Relaxed structures: P-3m1 MgI2(0001) on Cmce KO(111)

8 cells of MgI2(0001) on 3 of KO(111), with [11-20] along [11-2]; the film is strained by +0.3% and −3.8% in the plane and +1.1% along its normal. The learned potential PET-MAD placed the film on the substrate, for up to three pairs of terminations. DFT then relaxed up to 6 Å on each side of the interface, with the rest of the substrate held and the rest of the film rigid, and the same atoms of each slab alone.

The interface (48 I, 60 K, 24 Mg and 60 O atoms), relaxed in r2SCAN+rVV10:
192
Lattice="-0.175 8.017 0 -14.4006 0 0 0 0 51.2" pbc="T T F"
K -10.59 3.9 6.615
K -5.79 3.9 6.615
K -0.989 3.9 6.615
K -12.213 7.412 7.128
K -7.413 7.412 7.128
K -2.613 7.412 7.128
O -12.985 4.815 7.171
O -8.185 4.815 7.171
O -3.385 4.815 7.171
O -10.571 1.532 7.761
O -5.771 1.532 7.761
O -0.971 1.532 7.761
O -9.694 0.316 7.905
O -4.894 0.316 7.905
O -0.094 0.316 7.905
K -12.981 2.437 8.427
K -8.181 2.437 8.427
K -3.381 2.437 8.427
O -12.129 5.035 8.398
O -7.329 5.035 8.398
O -2.529 5.035 8.398
K -14.504 5.983 9.12
K -9.703 5.983 9.12
K -4.903 5.983 9.12
K -10.493 1.014 10.344
K -5.693 1.014 10.344
K -0.893 1.014 10.344
O -12.879 1.936 11.041
O -8.079 1.936 11.041
O -3.279 1.936 11.041
K -12.056 4.49 11.034
K -7.256 4.49 11.034
K -2.456 4.49 11.034
O -10.567 6.648 11.564
O -5.767 6.648 11.564
O -0.967 6.648 11.564
O -14.484 5.428 11.716
O -9.684 5.428 11.716
O -4.883 5.428 11.716
O -11.996 2.13 12.246
O -7.196 2.13 12.246
O -2.396 2.13 12.246
K -12.977 7.585 12.252
K -8.177 7.585 12.252
K -3.377 7.585 12.252
K -14.386 3.055 12.95
K -9.586 3.055 12.95
K -4.786 3.055 12.95
K -10.489 6.15 14.174
K -5.689 6.15 14.174
K -0.889 6.15 14.174
K -11.899 1.62 14.871
K -7.099 1.62 14.871
K -2.298 1.62 14.871
O -12.88 7.075 14.877
O -8.079 7.075 14.877
O -3.279 7.075 14.877
O -10.392 3.777 15.407
O -5.592 3.777 15.407
O -0.792 3.777 15.407
O -14.309 2.557 15.559
O -9.509 2.557 15.559
O -4.708 2.557 15.559
K -12.802 4.715 16.095
K -8.002 4.715 16.095
K -3.202 4.715 16.095
O -11.996 7.276 16.09
O -7.196 7.276 16.09
O -2.396 7.276 16.09
K -14.211 0.185 16.793
K -9.411 0.185 16.793
K -4.611 0.185 16.793
K -10.314 3.279 18.017
K -5.514 3.279 18.017
K -0.714 3.279 18.017
O -12.705 4.205 18.72
O -7.904 4.205 18.72
O -3.104 4.205 18.72
K -11.899 6.767 18.715
K -7.099 6.767 18.715
K -2.298 6.767 18.715
O -10.217 0.907 19.251
O -5.417 0.907 19.251
O -0.617 0.907 19.251
O -14.32 7.707 19.396
O -9.516 7.71 19.397
O -4.719 7.708 19.402
K -12.639 1.841 19.941
O -11.824 4.404 19.924
O -7.026 4.404 19.926
O -2.227 4.404 19.926
K -7.844 1.847 19.956
K -3.046 1.847 19.95
K -14.201 5.33 20.632
K -9.402 5.325 20.64
K -4.609 5.328 20.64
K -0.616 0.32 21.842
K -10.187 0.324 21.855
K -5.4 0.336 21.864
O -12.564 1.263 22.558
O -7.79 1.282 22.606
O -3.018 1.275 22.602
K -11.702 3.902 22.554
K -6.917 3.895 22.57
K -2.138 3.917 22.556
O -10.191 6.005 23.111
O -5.392 6.016 23.104
O -0.592 6.038 23.081
O -14.128 4.825 23.227
O -9.314 4.797 23.241
O -4.522 4.804 23.242
O -11.692 1.513 23.759
O -6.91 1.52 23.802
O -2.095 1.534 23.76
K -12.642 6.945 23.908
K -7.848 6.936 23.877
K -3.047 6.94 23.91
K -14.104 2.45 24.22
K -9.305 2.416 24.392
K -4.498 2.422 24.396
I -10.546 0.231 27.396
I -3.327 0.244 27.449
I -6.967 2.234 27.399
I -10.642 4.248 27.402
I -3.401 4.246 27.442
I -14.268 6.235 27.44
I -7.049 6.24 27.405
I -14.19 2.22 27.562
Mg -5.734 0.234 29.122
Mg -9.382 2.246 29.107
Mg -5.821 4.24 29.118
Mg -9.445 6.256 29.086
Mg -12.919 0.206 29.174
Mg -2.194 2.251 29.198
Mg -13.002 4.261 29.171
Mg -2.252 6.255 29.161
I -8.124 0.248 30.799
I -11.745 2.243 30.839
I -4.583 2.249 30.835
I -8.215 4.256 30.799
I -11.821 6.259 30.836
I -4.664 6.252 30.822
I -0.926 0.237 30.867
I -1.005 4.267 30.865
I -10.478 0.274 34.399
I -3.278 0.274 34.399
I -14.122 2.279 34.399
I -6.922 2.279 34.399
I -10.566 4.283 34.399
I -3.366 4.283 34.399
I -14.21 6.287 34.399
I -7.01 6.287 34.399
Mg -12.874 0.28 36.089
Mg -5.674 0.28 36.089
Mg -9.318 2.284 36.089
Mg -2.118 2.284 36.089
Mg -12.962 4.288 36.089
Mg -5.762 4.288 36.089
Mg -9.406 6.292 36.089
Mg -2.205 6.292 36.089
I -8.071 0.282 37.779
I -0.871 0.282 37.779
I -11.715 2.286 37.779
I -4.515 2.286 37.779
I -8.159 4.291 37.779
I -0.958 4.291 37.779
I -11.803 6.295 37.779
I -4.602 6.295 37.779
I -10.451 0.291 41.304
I -3.251 0.291 41.304
I -14.095 2.295 41.304
I -6.895 2.295 41.304
I -10.539 4.3 41.304
I -3.338 4.3 41.304
I -14.182 6.304 41.304
I -6.982 6.304 41.304
Mg -12.846 0.297 42.987
Mg -5.646 0.297 42.987
Mg -9.29 2.301 42.987
Mg -2.089 2.301 42.987
Mg -12.933 4.305 42.987
Mg -5.733 4.305 42.987
Mg -9.377 6.31 42.987
Mg -2.177 6.31 42.987
I -8.039 0.301 44.665
I -0.839 0.301 44.665
I -11.683 2.306 44.665
I -4.483 2.306 44.665
I -8.127 4.31 44.665
I -0.927 4.31 44.665
I -11.771 6.314 44.665
I -4.571 6.314 44.665

The strained slab of P-3m1 MgI2(0001) alone (48 I and 24 Mg atoms), relaxed in r2SCAN+rVV10:
72
Lattice="-0.175 8.017 0 -14.4006 0 0 0 0 30.24" pbc="T T F"
I -10.508 0.232 6.541
I -3.307 0.232 6.541
I -14.152 2.236 6.541
I -6.951 2.236 6.541
I -10.595 4.24 6.541
I -3.395 4.24 6.541
I -14.239 6.244 6.541
I -7.039 6.244 6.541
Mg -12.902 0.238 8.223
Mg -5.702 0.238 8.223
Mg -9.346 2.242 8.223
Mg -2.145 2.242 8.223
Mg -12.99 4.246 8.223
Mg -5.789 4.246 8.223
Mg -9.433 6.25 8.223
Mg -2.233 6.25 8.223
I -8.097 0.241 9.908
I -0.897 0.241 9.908
I -11.741 2.246 9.908
I -4.541 2.246 9.908
I -8.185 4.25 9.908
I -0.984 4.25 9.908
I -11.829 6.254 9.908
I -4.628 6.254 9.908
I -10.474 0.257 13.433
I -3.274 0.257 13.433
I -14.118 2.261 13.433
I -6.918 2.261 13.433
I -10.562 4.266 13.433
I -3.362 4.266 13.433
I -14.206 6.27 13.433
I -7.006 6.27 13.433
Mg -12.87 0.262 15.123
Mg -5.67 0.262 15.123
Mg -9.314 2.266 15.123
Mg -2.114 2.266 15.123
Mg -12.958 4.271 15.123
Mg -5.758 4.271 15.123
Mg -9.402 6.275 15.123
Mg -2.201 6.275 15.123
I -8.067 0.265 16.812
I -0.867 0.265 16.812
I -11.711 2.269 16.812
I -4.511 2.269 16.812
I -8.155 4.273 16.812
I -0.954 4.273 16.812
I -11.799 6.277 16.812
I -4.598 6.277 16.812
I -10.447 0.274 20.337
I -3.247 0.274 20.337
I -14.091 2.278 20.337
I -6.891 2.278 20.337
I -10.534 4.282 20.337
I -3.334 4.282 20.337
I -14.178 6.287 20.337
I -6.978 6.287 20.337
Mg -12.842 0.28 22.02
Mg -5.642 0.28 22.02
Mg -9.286 2.284 22.02
Mg -2.085 2.284 22.02
Mg -12.929 4.288 22.02
Mg -5.729 4.288 22.02
Mg -9.373 6.292 22.02
Mg -2.173 6.292 22.02
I -8.035 0.284 23.699
I -0.835 0.284 23.699
I -11.679 2.288 23.699
I -4.479 2.288 23.699
I -8.123 4.293 23.699
I -0.923 4.293 23.699
I -11.767 6.297 23.699
I -4.566 6.297 23.699
